Relaxed structures: V(110) on Ti2N(101) (anti-rutile structure)

The metal film is strained to fit the substrate, and the learned potential PET-MAD placed it. DFT then relaxed the substrate's upper half and the film's two nearest planes, with the rest of the film rigid.

The substrate's slab alone (16 N and 32 Ti atoms), relaxed in r2SCAN+rVV10:
48
Lattice="0 4.9249 0 -11.5528 0 0 0 0 28.1551" pbc="T T F"
Ti -10.02 3.407 5.503
Ti -4.244 3.407 5.503
Ti -7.138 3.975 5.5
Ti -1.361 3.975 5.5
N -8.88 0.057 5.941
N -3.103 0.057 5.941
N -5.99 2.407 5.941
N -0.214 2.407 5.941
Ti -10.623 0.906 6.745
Ti -4.846 0.906 6.745
Ti -7.734 1.556 6.743
Ti -1.957 1.556 6.743
Ti -5.91 3.438 7.863
Ti -0.134 3.438 7.863
Ti -8.798 3.948 7.863
Ti -3.022 3.948 7.863
N -10.498 0.007 8.602
N -4.722 0.007 8.602
N -7.61 2.455 8.602
N -1.834 2.455 8.602
Ti -6.374 1.001 9.362
Ti -0.598 1.001 9.362
Ti -9.263 1.462 9.362
Ti -3.486 1.462 9.362
Ti -7.529 3.443 10.426
Ti -1.753 3.443 10.426
Ti -10.418 3.942 10.426
Ti -4.642 3.942 10.426
N -9.199 2.467 11.173
N -3.423 2.467 11.173
N -6.311 4.919 11.172
N -0.535 4.919 11.172
Ti -8.027 0.956 11.902
Ti -2.251 0.956 11.902
Ti -10.915 1.505 11.902
Ti -5.139 1.505 11.902
Ti -9.064 3.351 13.039
Ti -3.288 3.351 13.039
Ti -6.176 4.034 13.038
Ti -0.399 4.034 13.038
N -10.823 2.521 13.835
N -5.046 2.521 13.835
N -7.934 4.864 13.835
N -2.158 4.864 13.835
Ti -9.698 0.929 14.258
Ti -3.921 0.929 14.258
Ti -6.812 1.533 14.257
Ti -1.036 1.533 14.257

The strained film alone (36 V atoms), relaxed in r2SCAN+rVV10:
36
Lattice="0 4.9249 0 -11.5528 0 0 0 0 28.1551" pbc="T T F"
V -9.905 0.445 16.681
V -7.338 0.992 16.681
V -4.771 1.539 16.681
V -2.203 2.087 16.681
V -11.189 2.634 16.681
V -8.622 3.181 16.681
V -6.054 3.728 16.681
V -3.487 4.276 16.681
V -0.92 4.823 16.681
V -5.412 0.173 18.641
V -2.845 0.72 18.641
V -0.278 1.267 18.641
V -9.263 1.815 18.641
V -6.696 2.362 18.641
V -4.129 2.909 18.641
V -1.561 3.456 18.641
V -10.547 4.003 18.641
V -7.98 4.551 18.641
V -9.903 0.448 20.711
V -7.336 0.996 20.711
V -4.768 1.543 20.711
V -2.201 2.09 20.711
V -11.187 2.637 20.711
V -8.619 3.184 20.711
V -6.052 3.732 20.711
V -3.485 4.279 20.711
V -0.918 4.826 20.711
V -5.41 0.175 22.815
V -2.843 0.722 22.815
V -0.276 1.269 22.815
V -9.261 1.816 22.815
V -6.694 2.364 22.815
V -4.127 2.911 22.815
V -1.559 3.458 22.815
V -10.545 4.005 22.815
V -7.978 4.553 22.815
